Relaxed structures: P2/c ZnWO4(110) on P21/c Mg3P2O8(011)

3 cells of ZnWO4(110) on 2 of Mg3P2O8(011), with [001] along [100]; the film is strained by +4.4% and −0.7% in the plane and −1.5% along its normal. The learned potential PET-MAD placed the film on the substrate, for up to three pairs of terminations. DFT then relaxed up to 6 Å on each side of the interface, with the rest of the substrate held and the rest of the film rigid, and the same atoms of each slab alone.

The interface (48 Mg, 248 O, 32 P, 30 W and 30 Zn atoms), relaxed in r2SCAN+rVV10:
388
Lattice="5.07 0 0 -1.0412 22.1554 0 0 0 56" pbc="T T F"
O 1.07 3.239 7.207
O 0.55 14.317 7.207
Mg 4.545 2.599 8.136
Mg 4.024 13.677 8.136
O 1.568 5.566 8.162
O 1.047 16.643 8.162
P 1.59 4.057 8.392
P 1.07 15.135 8.392
O 3.035 3.645 8.783
O 2.515 14.723 8.783
O 4.354 0.876 8.945
O 3.833 11.954 8.945
Mg 0.912 6.877 9.313
Mg 0.391 17.954 9.313
O 0.615 3.669 9.556
O 0.095 14.746 9.556
O 4.203 6.221 9.999
O 2.358 8.016 10.032
O -0.215 8.538 10.001
O 3.682 17.299 9.999
O 1.837 19.093 10.032
O -0.736 19.616 10.001
P 4.372 0.793 10.457
P 3.751 7.594 10.524
P 3.851 11.871 10.457
P 3.231 18.672 10.524
Mg 4.024 4.168 10.56
Mg 3.503 15.246 10.56
Mg 1.254 9.693 10.726
Mg 0.734 20.771 10.726
O 0.721 0.405 10.947
O 0.2 11.483 10.947
O 2.827 10.844 11.007
O 2.306 21.922 11.007
O 3.885 2.12 11.13
O 3.365 13.198 11.13
O 2.429 4.826 11.683
O 1.909 15.904 11.683
Mg 2.187 1.356 11.896
Mg 1.667 12.434 11.896
O 3.72 7.566 12.067
O 3.199 18.643 12.067
O -0.015 4.789 12.359
O -0.536 15.867 12.359
P 1.406 4.385 12.744
O 1.087 9.29 12.668
P 0.885 15.463 12.744
O 0.566 20.367 12.668
O 1.443 2.858 12.933
O 0.922 13.936 12.933
Mg 3.578 5.827 13.113
Mg 3.058 16.905 13.113
Mg 4.47 8.615 13.535
Mg 3.949 19.693 13.535
O 2.077 0.481 13.731
O 1.556 11.559 13.731
P 1.579 10.037 13.931
P 1.059 21.115 13.931
O 1.91 5.089 14.032
O 1.39 16.167 14.032
O 2.994 9.629 14.328
O 2.473 20.706 14.328
O 4.352 6.915 14.558
O 3.831 17.992 14.558
Mg 1.313 1.979 14.722
Mg 0.793 13.057 14.722
O 0.553 9.618 14.992
O 0.033 20.695 14.992
O 4.706 1.15 15.51
O 4.185 12.227 15.51
O 0.159 3.511 15.606
O -0.361 14.589 15.606
O 2.789 2.85 15.67
O 2.268 13.928 15.67
P 4.203 2.487 16.109
Mg 1.754 4.662 16.1
P 4.375 6.837 16.091
Mg 4.029 10.2 16.1
P 3.683 13.564 16.109
Mg 1.234 15.739 16.1
P 3.854 17.914 16.091
Mg 3.508 21.278 16.1
O 0.719 6.473 16.529
O 0.199 17.551 16.529
O 3.349 5.812 16.593
O 2.828 16.89 16.593
O 3.872 8.174 16.69
O 3.352 19.251 16.69
O 2.434 10.783 17.207
O 1.914 21.861 17.207
Mg 2.195 7.344 17.477
Mg 1.674 18.422 17.477
O 4.227 2.408 17.641
O 3.706 13.486 17.641
O -0.007 10.772 17.872
O -0.527 21.85 17.872
O 1.598 4.234 18.167
O 1.077 15.312 18.167
P 1.408 10.364 18.269
P 0.887 21.442 18.269
O 1.431 8.842 18.468
O 0.911 19.92 18.468
Mg 4.109 0.708 18.665
Mg 3.588 11.786 18.665
Mg -0.08 3.515 19.056
Mg -0.6 14.593 19.056
O 2.077 6.459 19.253
O 1.556 17.536 19.253
P 2.1 4.937 19.452
P 1.58 16.015 19.452
O 1.911 11.067 19.554
O 1.39 22.144 19.554
O 3.515 4.529 19.849
O 2.994 15.606 19.849
O 4.872 1.815 20.079
O 4.352 12.892 20.079
Mg 1.313 7.957 20.244
Mg 0.793 19.035 20.244
O 1.074 4.517 20.514
O 0.553 15.595 20.514
O 4.706 7.127 21.031
O 4.185 18.205 21.031
O 0.159 9.489 21.128
O -0.361 20.566 21.128
O 2.789 8.828 21.192
O 2.268 19.905 21.192
P 4.895 1.736 21.612
Mg 4.549 5.1 21.621
P 4.203 8.464 21.63
Mg 1.754 10.639 21.621
P 4.375 12.814 21.612
Mg 4.029 16.178 21.621
P 3.683 19.542 21.63
Mg 1.234 21.717 21.621
O 3.869 0.712 22.114
O 1.24 1.373 22.051
O 3.349 11.79 22.114
O 0.719 12.451 22.051
O 4.393 3.073 22.211
O 3.872 14.151 22.211
O 2.955 5.683 22.729
O 2.434 16.761 22.729
Mg 2.715 2.244 22.999
Mg 2.195 13.321 22.999
O 4.227 8.386 23.163
O 3.706 19.464 23.163
O 0.514 5.672 23.393
O -0.007 16.75 23.393
O 1.598 10.211 23.689
O 1.077 21.289 23.689
P 1.929 5.264 23.79
P 1.408 16.341 23.79
O 1.952 3.742 23.989
O 1.431 14.819 23.989
Mg 4.109 6.686 24.186
Mg 3.588 17.764 24.186
Mg -0.009 9.409 24.593
Mg -0.583 20.523 24.606
O 2.541 1.358 24.807
O 2.105 12.432 24.801
O 2.391 6.079 25.024
P 2.15 10.899 24.954
P 1.589 22 24.966
O 1.907 17.077 25.061
O 3.59 10.497 25.266
O 3.026 21.615 25.336
O -0.763 18.837 25.649
O -0.231 7.736 25.707
Mg 1.47 13.988 25.851
Mg 2.019 2.918 25.972
O 1.147 10.408 26.014
O 0.618 21.496 26.087
O 0.027 2.147 26.516
O 3.551 4.133 26.548
O -0.241 13.19 26.574
O 0.902 4.435 26.8
O 0.315 15.535 26.794
O 2.928 14.881 26.869
Mg 2.36 5.704 26.968
Mg -0.441 11.105 26.959
Mg 1.812 16.798 27.05
Mg 5.024 0.175 27.063
P 4.796 3.521 27.205
P -0.763 18.795 27.207
P -0.18 7.724 27.254
P 4.359 14.493 27.306
O 0.729 18.644 27.633
O 1.259 7.385 27.69
O 3.43 17.674 27.711
O 3.751 20.157 27.697
O 3.864 6.723 27.829
O 4.401 9.072 27.822
O 2.918 11.445 27.778
O 2.331 2.334 27.858
Mg 1.769 20.327 28.058
O 3.322 0.104 28.194
P 2.33 1.145 28.732
O 4.714 3.382 28.725
O 0.564 11.542 28.685
Mg 2.727 8.201 28.777
O -0.617 14.331 28.818
O 0.903 0.581 28.914
P 2.04 11.319 28.965
O 2.206 9.944 29.716
Mg -0.576 12.689 29.775
Mg 4.792 1.858 29.87
O 2.573 12.412 29.95
O 1.3 20.671 29.995
O 2.873 1.507 30.189
O 2.342 7.157 30.481
O 1.538 4.317 30.926
O 1.772 14.832 30.909
O 0.842 18.287 31.211
O 0.599 11.909 31.336
Zn 1.518 10.03 31.54
Zn 2.083 2.572 31.573
W 2.253 5.796 31.61
Zn 1.366 16.535 31.62
W 1.407 19.927 31.564
W 1.794 13.255 31.745
O 0.28 1.675 31.919
O 0.024 8.894 32.044
O 3.121 19.849 31.991
O 3.883 5.301 32.072
O -0.459 16.009 32.163
O 3.425 12.818 32.26
O 0.525 20.825 32.91
O 1.313 6.229 33.096
O 2.746 9.902 33.127
O 3.136 2.573 33.19
O 0.946 13.652 33.285
O 2.391 17.159 33.252
W 4.747 1.594 33.647
W 4.363 8.986 33.651
Zn 4.704 5.281 33.834
W 4.02 16.298 33.784
Zn 3.954 19.96 33.772
O 2.973 22.145 33.819
O 3.688 7.352 33.912
Zn 4.335 12.617 33.93
O 0.626 3.475 33.973
O 0.222 10.831 33.992
O -0.138 18.178 33.996
O 3.349 14.699 34.164
O 1.266 1.207 34.622
O 0.892 8.614 34.712
O 2.132 19.518 34.747
O 2.885 4.739 34.834
O 2.533 12.069 34.835
O 0.562 16.013 34.833
Zn 1.279 21.517 34.871
W 2.185 3.128 35.041
Zn 1.977 6.913 34.975
W 1.811 10.467 35.048
W 1.462 17.865 35.047
Zn 1.603 14.293 35.071
O 3.795 2.172 35.484
O 3.398 9.539 35.523
O 3.05 17.003 35.608
O 0.249 5.882 35.681
O -0.068 13.225 35.717
O -0.477 20.66 35.654
O 1.388 3.234 36.656
O 1.041 10.619 36.656
O 0.694 18.004 36.656
O 2.93 6.908 36.777
O 2.583 14.293 36.777
O 2.236 21.679 36.777
Zn 4.738 2.262 37.324
W 4.538 5.981 37.297
Zn 4.391 9.647 37.324
W 4.191 13.366 37.297
Zn 4.044 17.032 37.324
W 3.844 20.751 37.297
O 3.846 4.347 37.526
O 3.499 11.732 37.526
O 3.152 19.117 37.526
O 0.718 0.481 37.554
O 0.371 7.867 37.554
O 0.024 15.252 37.554
O 1.063 5.646 38.326
O 0.716 13.031 38.326
O 0.369 20.417 38.326
O 3.006 1.78 38.352
O 2.659 9.165 38.352
O 2.312 16.551 38.352
W 2.314 0.147 38.581
Zn 2.114 3.866 38.555
W 1.967 7.532 38.581
Zn 1.767 11.251 38.555
W 1.62 14.917 38.581
Zn 1.42 18.636 38.555
O 3.575 6.605 39.102
O 3.228 13.99 39.102
O 2.881 21.375 39.102
O 0.393 2.894 39.222
O 0.045 10.279 39.222
O -0.302 17.664 39.222
O 1.552 0.268 40.207
O 1.205 7.653 40.207
O 0.858 15.038 40.207
O 3.093 3.942 40.328
O 2.746 11.327 40.328
O 2.399 18.712 40.328
W 4.701 3.015 40.848
W 4.354 10.4 40.848
W 4.007 17.785 40.848
Zn 4.555 6.681 40.874
Zn 4.208 14.066 40.874
Zn 3.86 21.451 40.874
O 4.01 1.381 41.077
O 0.535 4.9 41.104
O 3.663 8.766 41.077
O 0.188 12.286 41.104
O 3.315 16.151 41.077
O -0.159 19.671 41.104
O 1.226 2.68 41.876
O 2.822 6.199 41.903
O 0.879 10.065 41.876
O 2.475 13.584 41.903
O 0.532 17.45 41.876
O 2.128 20.97 41.903
Zn 2.278 0.899 42.105
W 2.13 4.566 42.132
Zn 1.931 8.285 42.105
W 1.783 11.951 42.132
Zn 1.584 15.67 42.105
W 1.436 19.336 42.132
O 3.739 3.639 42.652
O 3.391 11.024 42.652
O 3.045 18.409 42.652
O 0.209 7.313 42.772
O -0.138 14.698 42.772
O -0.485 22.083 42.772
O 1.361 4.683 43.745
O 1.014 12.068 43.745
O 0.667 19.453 43.745
O 3.237 0.968 43.891
O 2.89 8.353 43.891
O 2.543 15.738 43.891
W 4.838 0.064 44.373
Zn 4.708 3.701 44.438
W 4.491 7.45 44.373
Zn 4.361 11.086 44.438
W 4.144 14.835 44.373
Zn 4.014 18.471 44.438
O 3.777 5.843 44.632
O 3.43 13.228 44.632
O 3.083 20.613 44.632
O 0.681 1.929 44.672
O 0.334 9.314 44.672
O -0.013 16.699 44.672
O 2.977 3.217 45.438
O 2.63 10.602 45.438
O 2.283 17.987 45.438
O 0.972 7.107 45.486
O 0.625 14.493 45.486
O 0.278 21.878 45.486
Zn 1.991 5.315 45.618
Zn 1.644 12.7 45.618
Zn 1.297 20.085 45.618
W 2.279 1.614 45.721
W 1.932 8.999 45.721
W 1.585 16.384 45.721
O 3.879 0.681 46.255
O 0.304 4.374 46.251
O 3.532 8.066 46.255
O -0.043 11.759 46.251
O 3.185 15.451 46.255
O -0.39 19.144 46.251
O 1.563 1.721 47.338
O 1.216 9.106 47.338
O 0.869 16.492 47.338
O 2.779 5.149 47.382
O 2.432 12.534 47.382
O 2.085 19.919 47.382
Zn 0.099 0.557 47.7
Zn -0.248 7.942 47.7
Zn -0.595 15.328 47.7
W 4.463 4.768 47.78
W 4.116 12.153 47.78
W 3.769 19.538 47.78
O 0.008 6.299 48.54
O -0.339 13.684 48.54
O -0.686 21.069 48.54
O 4.512 3.378 48.803
O 4.165 10.763 48.803
O 3.818 18.148 48.803

The strained slab of P2/c ZnWO4(110) alone (120 O, 30 W and 30 Zn atoms), relaxed in r2SCAN+rVV10:
180
Lattice="5.07 0 0 -1.0412 22.1554 0 0 0 32" pbc="T T F"
O 1.641 13.687 6.72
O 2.195 7.293 7.22
O 0.872 19.473 7.334
O 2.604 0.371 7.36
O 1.76 4.147 7.352
O 1.373 10.94 7.483
Zn 2.079 2.27 7.946
Zn 1.8 9.135 7.908
W 1.813 12.609 8.032
W 2.275 5.719 8.089
W 1.577 20.918 8.153
O 3.542 12.549 8.441
Zn 0.97 17.86 8.385
O 0.351 1.528 8.528
O 3.952 5.403 8.506
O -0.287 16.383 8.507
O 3.209 20.349 8.52
O 0.024 8.58 8.564
O 0.941 13.338 9.514
O 3.135 2.52 9.636
O 1.376 6.028 9.599
O 2.816 9.691 9.64
O 2.45 17.357 9.621
O 0.636 21.045 9.662
W 4.033 16.332 10.117
W 4.752 1.62 10.156
W 4.428 8.856 10.158
Zn 4.343 12.48 10.212
Zn 4.677 5.252 10.332
O 3.313 14.736 10.314
O -0.009 18.308 10.327
Zn 3.976 20.057 10.316
O 0.261 10.691 10.44
O 3.014 22.147 10.436
O 0.597 3.457 10.463
O 3.752 7.23 10.52
O 0.558 16.037 11.148
O 1.284 1.241 11.199
O 0.975 8.527 11.241
O 2.569 12 11.208
O 2.917 4.704 11.284
Zn 1.637 14.073 11.315
O 2.213 19.504 11.284
W 2.192 3.096 11.506
Zn 2.018 6.822 11.473
W 1.856 10.379 11.514
W 1.515 17.879 11.502
Zn 1.307 21.701 11.505
O 3.782 2.179 12.011
O 3.438 9.503 12.042
O 3.124 16.98 11.956
O -0.093 13.243 12.123
O -0.414 20.635 12.143
O 0.309 5.829 12.163
O 1.423 3.215 13.114
O 1.076 10.601 13.114
O 0.729 17.986 13.114
O 2.965 6.89 13.235
O 2.618 14.275 13.235
O 2.271 21.66 13.235
Zn 4.773 2.243 13.781
W 4.573 5.963 13.755
Zn 4.426 9.628 13.781
W 4.226 13.348 13.755
Zn 4.079 17.013 13.781
W 3.879 20.733 13.755
O 0.753 0.463 14.011
O 3.881 4.329 13.984
O 0.406 7.848 14.011
O 3.534 11.714 13.984
O 0.059 15.233 14.011
O 3.187 19.099 13.984
O 3.041 1.762 14.81
O 1.098 5.628 14.784
O 2.694 9.147 14.81
O 0.751 13.013 14.784
O 2.347 16.532 14.81
O 0.404 20.398 14.784
W 2.349 0.128 15.039
Zn 2.149 3.847 15.012
W 2.002 7.513 15.039
Zn 1.802 11.232 15.012
W 1.655 14.898 15.039
Zn 1.455 18.617 15.012
O 3.61 6.587 15.559
O 3.263 13.972 15.559
O 2.916 21.357 15.559
O 0.427 2.876 15.68
O 0.08 10.261 15.68
O -0.267 17.646 15.68
O 1.587 0.249 16.664
O 1.24 7.634 16.664
O 0.893 15.019 16.664
O 3.128 3.924 16.786
O 2.781 11.309 16.786
O 2.434 18.694 16.786
W 4.736 2.996 17.305
Zn 4.59 6.662 17.332
W 4.389 10.381 17.305
Zn 4.243 14.047 17.332
W 4.042 17.767 17.305
Zn 3.896 21.432 17.332
O 4.045 1.362 17.534
O 3.698 8.748 17.534
O 3.35 16.133 17.534
O 0.57 4.882 17.562
O 0.223 12.267 17.562
O -0.124 19.652 17.562
O 1.262 2.662 18.334
O 0.914 10.047 18.334
O 0.567 17.432 18.334
O 2.857 6.181 18.361
O 2.51 13.566 18.361
O 2.163 20.951 18.361
Zn 2.313 0.881 18.563
W 2.166 4.547 18.59
Zn 1.966 8.266 18.563
W 1.818 11.932 18.59
Zn 1.619 15.651 18.563
W 1.471 19.317 18.59
O 3.774 3.62 19.11
O 3.426 11.005 19.11
O 3.079 18.391 19.11
O 0.244 7.295 19.23
O -0.103 14.68 19.23
O -0.45 22.065 19.23
O 1.396 4.665 20.203
O 1.049 12.05 20.203
O 0.702 19.435 20.203
O 3.272 0.95 20.349
O 2.925 8.335 20.349
O 2.578 15.72 20.349
W 4.873 0.046 20.831
W 4.526 7.431 20.831
W 4.179 14.816 20.831
Zn 4.743 3.682 20.896
Zn 4.396 11.068 20.896
Zn 4.049 18.453 20.896
O 0.716 1.911 21.13
O 3.812 5.824 21.09
O 0.369 9.296 21.13
O 3.465 13.21 21.09
O 0.022 16.681 21.13
O 3.118 20.595 21.09
O 3.012 3.199 21.895
O 1.007 7.089 21.944
O 2.665 10.584 21.895
O 0.66 14.474 21.944
O 2.318 17.969 21.895
O 0.313 21.859 21.944
Zn 2.026 5.296 22.076
Zn 1.679 12.682 22.076
Zn 1.332 20.067 22.076
W 2.314 1.596 22.179
W 1.967 8.981 22.179
W 1.62 16.366 22.179
O 3.914 0.662 22.713
O 0.339 4.356 22.709
O 3.567 8.047 22.713
O -0.008 11.741 22.709
O 3.22 15.433 22.713
O -0.355 19.126 22.709
O 1.598 1.703 23.796
O 2.814 5.13 23.84
O 1.251 9.088 23.796
O 2.467 12.515 23.84
O 0.904 16.473 23.796
O 2.12 19.901 23.84
Zn 0.135 0.539 24.158
W 4.498 4.75 24.238
Zn -0.213 7.924 24.158
W 4.151 12.135 24.238
Zn -0.56 15.309 24.158
W 3.804 19.52 24.238
O 0.043 6.281 24.997
O -0.304 13.666 24.997
O -0.651 21.051 24.997
O 4.548 3.36 25.261
O 4.2 10.745 25.261
O 3.853 18.13 25.261

The interface (48 Mg, 248 O, 32 P, 30 W and 30 Zn atoms), relaxed in r2SCAN+rVV10:
388
Lattice="5.07 0 0 -1.0412 22.1554 0 0 0 56" pbc="T T F"
O 1.07 3.239 6.85
O 0.55 14.317 6.85
Mg 4.545 2.599 7.779
O 1.568 5.566 7.805
Mg 4.024 13.677 7.779
O 1.047 16.643 7.805
P 1.59 4.057 8.035
P 1.07 15.135 8.035
O 3.035 3.645 8.426
O 2.515 14.723 8.426
O 4.354 0.876 8.588
O 3.833 11.954 8.588
Mg 0.912 6.877 8.956
Mg 0.391 17.954 8.956
O 0.615 3.669 9.198
O 0.095 14.746 9.198
O 4.203 6.221 9.642
O -0.215 8.538 9.644
O 3.682 17.299 9.642
O -0.736 19.616 9.644
O 2.358 8.016 9.675
O 1.837 19.093 9.675
P 4.372 0.793 10.1
P 3.851 11.871 10.1
Mg 4.024 4.168 10.203
P 3.751 7.594 10.167
Mg 3.503 15.246 10.203
P 3.231 18.672 10.167
Mg 1.254 9.693 10.369
Mg 0.734 20.771 10.369
O 0.721 0.405 10.59
O 2.827 10.844 10.65
O 0.2 11.483 10.59
O 2.306 21.922 10.65
O 3.885 2.12 10.773
O 3.365 13.198 10.773
O 2.429 4.826 11.326
O 1.909 15.904 11.326
Mg 2.187 1.356 11.538
Mg 1.667 12.434 11.538
O 3.72 7.566 11.709
O 3.199 18.643 11.709
O -0.015 4.789 12.002
O -0.536 15.867 12.002
O 1.087 9.29 12.311
O 0.566 20.367 12.311
P 1.406 4.385 12.387
P 0.885 15.463 12.387
O 1.443 2.858 12.576
O 0.922 13.936 12.576
Mg 3.578 5.827 12.756
Mg 3.058 16.905 12.756
Mg 4.47 8.615 13.178
Mg 3.949 19.693 13.178
O 2.077 0.481 13.374
O 1.556 11.559 13.374
P 1.579 10.037 13.574
P 1.059 21.115 13.574
O 1.91 5.089 13.675
O 1.39 16.167 13.675
O 2.994 9.629 13.971
O 2.473 20.706 13.971
O 4.352 6.915 14.201
O 3.831 17.992 14.201
Mg 1.313 1.979 14.365
Mg 0.793 13.057 14.365
O 0.553 9.618 14.635
O 0.033 20.695 14.635
O 4.706 1.15 15.153
O 0.159 3.511 15.249
O 4.185 12.227 15.153
O -0.361 14.589 15.249
O 2.789 2.85 15.313
O 2.268 13.928 15.313
Mg 1.754 4.662 15.743
P 4.375 6.837 15.734
Mg 4.029 10.2 15.743
Mg 1.234 15.739 15.743
P 3.854 17.914 15.734
Mg 3.508 21.278 15.743
P 4.203 2.487 15.752
P 3.683 13.564 15.752
O 3.349 5.812 16.236
O 0.719 6.473 16.172
O 2.828 16.89 16.236
O 0.199 17.551 16.172
O 3.872 8.174 16.332
O 3.352 19.251 16.332
O 2.434 10.783 16.85
O 1.914 21.861 16.85
Mg 2.195 7.344 17.12
Mg 1.674 18.422 17.12
O 4.227 2.408 17.284
O 3.706 13.486 17.284
O -0.007 10.772 17.514
O -0.527 21.85 17.514
O 1.598 4.234 17.81
O 1.077 15.312 17.81
P 1.408 10.364 17.912
P 0.887 21.442 17.912
O 1.431 8.842 18.111
O 0.911 19.92 18.111
Mg 4.109 0.708 18.307
Mg 3.588 11.786 18.307
Mg -0.08 3.515 18.699
Mg -0.6 14.593 18.699
O 2.077 6.459 18.896
O 1.556 17.536 18.896
P 2.1 4.937 19.095
P 1.58 16.015 19.095
O 1.911 11.067 19.197
O 1.39 22.144 19.197
O 3.515 4.529 19.492
O 2.994 15.606 19.492
O 4.872 1.815 19.722
O 4.352 12.892 19.722
Mg 1.313 7.957 19.887
Mg 0.793 19.035 19.887
O 1.074 4.517 20.156
O 0.553 15.595 20.156
O 4.706 7.127 20.674
O 4.185 18.205 20.674
O 2.789 8.828 20.834
O 0.159 9.489 20.771
O 2.268 19.905 20.834
O -0.361 20.566 20.771
P 4.895 1.736 21.255
Mg 4.549 5.1 21.264
P 4.203 8.464 21.273
Mg 1.754 10.639 21.264
P 4.375 12.814 21.255
Mg 4.029 16.178 21.264
P 3.683 19.542 21.273
Mg 1.234 21.717 21.264
O 1.24 1.373 21.694
O 0.719 12.451 21.694
O 3.869 0.712 21.757
O 3.349 11.79 21.757
O 4.393 3.073 21.854
O 3.872 14.151 21.854
O 2.955 5.683 22.372
O 2.434 16.761 22.372
Mg 2.715 2.244 22.641
Mg 2.195 13.321 22.641
O 4.227 8.386 22.806
O 3.706 19.464 22.806
O 0.514 5.672 23.036
O -0.007 16.75 23.036
O 1.598 10.211 23.331
O 1.077 21.289 23.331
P 1.929 5.264 23.433
P 1.408 16.341 23.433
O 1.952 3.742 23.632
O 1.431 14.819 23.632
Mg 4.109 6.686 23.829
Mg 3.588 17.764 23.829
Mg -0.05 9.457 24.227
Mg -0.643 20.583 24.268
O 2.586 1.376 24.414
O 2.079 12.432 24.45
P 2.116 10.901 24.617
P 1.546 22.01 24.628
O 2.43 6.023 24.69
O 1.898 17.056 24.719
O 3.539 10.479 24.978
O 2.95 21.598 25.067
O -0.142 7.715 25.27
O -0.806 18.859 25.318
Mg 1.853 2.869 25.442
Mg 1.372 13.94 25.52
O 1.09 10.428 25.665
O 0.49 21.625 25.681
O 0.673 4.502 26.187
O 0.18 2.146 26.258
O 3.312 3.824 26.348
O -0.316 13.107 26.291
O 2.849 14.825 26.541
Mg 2.277 5.559 26.619
O 0.223 15.436 26.567
Mg 1.727 16.697 26.687
P 4.747 3.51 26.835
P -0.171 7.648 26.804
Mg -0.482 11.095 26.755
Mg 5.017 0.158 26.856
P -0.81 18.827 26.866
P 4.25 14.386 27.042
O 3.79 6.7 27.307
O 1.21 7.216 27.314
O 0.592 18.393 27.319
O 4.464 9.016 27.363
O 3.183 17.85 27.386
O 3.803 20.192 27.423
O 2.821 11.371 27.558
O 3.412 0.98 27.827
Mg 2.687 8.303 27.963
Mg 2.025 19.45 28.191
O 4.795 3.608 28.339
O 4.243 14.174 28.547
O 0.521 11.457 28.589
P 1.982 11.023 28.749
O 1.025 0.976 28.765
O 1.302 21.069 28.82
P 2.445 0.402 28.871
O 2.07 9.573 29.205
Mg 4.635 2.094 29.465
Mg -0.484 12.679 29.75
O 2.63 11.899 29.901
O 2.358 4.488 30.136
O 1.825 18.973 30.125
O 3.147 0.896 30.205
O 1.002 13.284 31.018
O 4.514 3.187 31.321
O 3.963 18.112 31.432
O 4.154 11.433 31.593
W 3.004 4.284 31.697
W 2.414 19.022 31.738
W 2.247 12.255 31.811
O 3.791 5.883 32.025
O 1.576 10.351 31.987
O 3.061 20.717 32.017
Zn 3.186 0.658 32.075
O 3.29 13.77 32.105
O 2.089 2.456 32.193
O 1.518 17.226 32.212
Zn 2.551 15.623 32.288
Zn 2.537 8.803 32.465
O 4.426 8.876 32.713
O 1.359 4.644 32.809
O 0.724 19.466 32.81
O 4.961 1.072 32.916
O -0.702 15.995 32.953
W 0.48 2.79 33.157
Zn 0.209 6.16 33.241
W -0.149 10.582 33.164
Zn -0.122 13.996 33.23
W -0.159 17.725 33.215
Zn -0.465 21.153 33.217
O 0.971 12.313 33.262
O 4.01 3.716 33.734
O 1.918 7.474 33.761
O 3.328 18.536 33.789
O 1.297 22.15 33.788
O 3.394 11.275 33.88
O 1.629 14.893 33.9
O 0.734 10.16 34.746
O 1.206 2.679 34.82
O 4.296 6.444 34.936
O 0.555 17.542 34.864
O 3.966 13.853 34.975
O 3.617 21.189 34.959
Zn 2.893 3.671 35.406
W 2.683 7.353 35.434
Zn 2.37 11.121 35.521
W 2.377 14.781 35.533
Zn 2.215 18.488 35.488
W 2.007 22.121 35.463
O 3.755 1.585 35.67
O 1.781 5.487 35.682
O 3.38 8.963 35.664
O 3.089 16.407 35.713
O 1.099 20.252 35.723
O 1.46 12.899 35.78
O 1.457 0.328 36.494
O 4.584 4.194 36.52
O 1.11 7.713 36.494
O 4.237 11.579 36.52
O 0.763 15.098 36.494
O 3.89 18.964 36.52
Zn 0.406 2.108 36.723
W 0.206 5.827 36.749
Zn 0.059 9.494 36.723
W -0.141 13.213 36.749
Zn -0.288 16.879 36.723
W -0.488 20.598 36.749
O 3.668 6.754 37.269
O 3.321 14.139 37.269
O 2.974 21.525 37.269
O 2.128 3.08 37.39
O 1.78 10.465 37.39
O 1.433 17.85 37.39
O 0.968 5.706 38.374
O 0.621 13.092 38.374
O 0.274 20.477 38.374
O 4.497 2.032 38.496
O 4.15 9.417 38.496
O 3.803 16.802 38.496
W 2.889 2.959 39.016
Zn 2.688 6.679 39.042
W 2.542 10.344 39.016
Zn 2.341 14.064 39.042
W 2.195 17.73 39.016
Zn 1.994 21.449 39.042
O 3.58 4.593 39.244
O 3.233 11.978 39.244
O 2.886 19.363 39.244
O 1.985 1.074 39.272
O 1.638 8.459 39.272
O 1.291 15.844 39.272
O 1.294 3.294 40.044
O 0.947 10.679 40.044
O 0.599 18.064 40.044
O 4.421 7.16 40.071
O 4.074 14.545 40.071
O 3.727 21.93 40.071
W 0.39 1.409 40.3
Zn 0.242 5.075 40.273
W 0.043 8.794 40.3
Zn -0.105 12.46 40.273
W -0.305 16.179 40.3
Zn -0.452 19.845 40.273
O 3.852 2.335 40.82
O 3.504 9.72 40.82
O 3.157 17.106 40.82
O 1.964 6.046 40.94
O 1.617 13.431 40.94
O 1.27 20.817 40.94
O 1.152 1.288 41.925
O 0.805 8.673 41.925
O 0.457 16.058 41.925
O 4.333 4.998 42.046
O 3.986 12.383 42.046
O 3.639 19.768 42.046
Zn 2.872 2.26 42.593
W 2.725 5.926 42.566
Zn 2.525 9.645 42.593
W 2.378 13.311 42.566
Zn 2.178 17.03 42.593
W 2.031 20.696 42.566
O 3.764 0.174 42.795
O 1.822 4.04 42.822
O 3.417 7.559 42.795
O 1.475 11.425 42.822
O 3.07 14.944 42.795
O 1.128 18.81 42.822
O 4.59 2.771 43.629
O 1.139 6.264 43.583
O 4.243 10.156 43.629
O 0.792 13.65 43.583
O 3.896 17.541 43.629
O 0.445 21.035 43.583
W 0.231 4.39 43.827
W -0.116 11.775 43.827
W -0.463 19.16 43.827
Zn 0.403 0.661 43.85
Zn 0.056 8.046 43.85
Zn -0.291 15.431 43.85
O 3.698 5.303 44.358
O 3.351 12.688 44.358
O 3.004 20.073 44.358
O 2.069 1.598 44.517
O 1.722 8.983 44.517
O 1.375 16.368 44.517
O 4.367 0.565 45.501
O 1.016 4.306 45.469
O 4.02 7.951 45.501
O 0.669 11.691 45.469
O 3.673 15.336 45.501
O 0.322 19.076 45.469
Zn 2.757 5.31 46.117
Zn 2.41 12.695 46.117
Zn 2.063 20.08 46.117
W 2.82 1.353 46.156
W 2.473 8.738 46.156
W 2.126 16.123 46.156
O 3.351 3.088 46.481
O 1.602 6.95 46.47
O 3.003 10.473 46.481
O 1.255 14.335 46.47
O 2.657 17.858 46.481
O 0.908 21.721 46.47
Zn 0.104 3.426 46.975
Zn -0.243 10.812 46.975
Zn -0.59 18.197 46.975
O 1.138 1.773 47.198
O 4.382 5.537 47.231
O 0.791 9.158 47.198
O 4.035 12.922 47.231
O 0.444 16.543 47.198
O 3.688 20.307 47.231
W -0.046 7.261 47.618
W -0.393 14.646 47.618
W -0.74 22.032 47.618
O 3.816 0.789 47.904
O 3.469 8.174 47.904
O 3.122 15.56 47.904
O 0.609 7.027 49.158
O 0.262 14.412 49.158
O -0.085 21.797 49.158
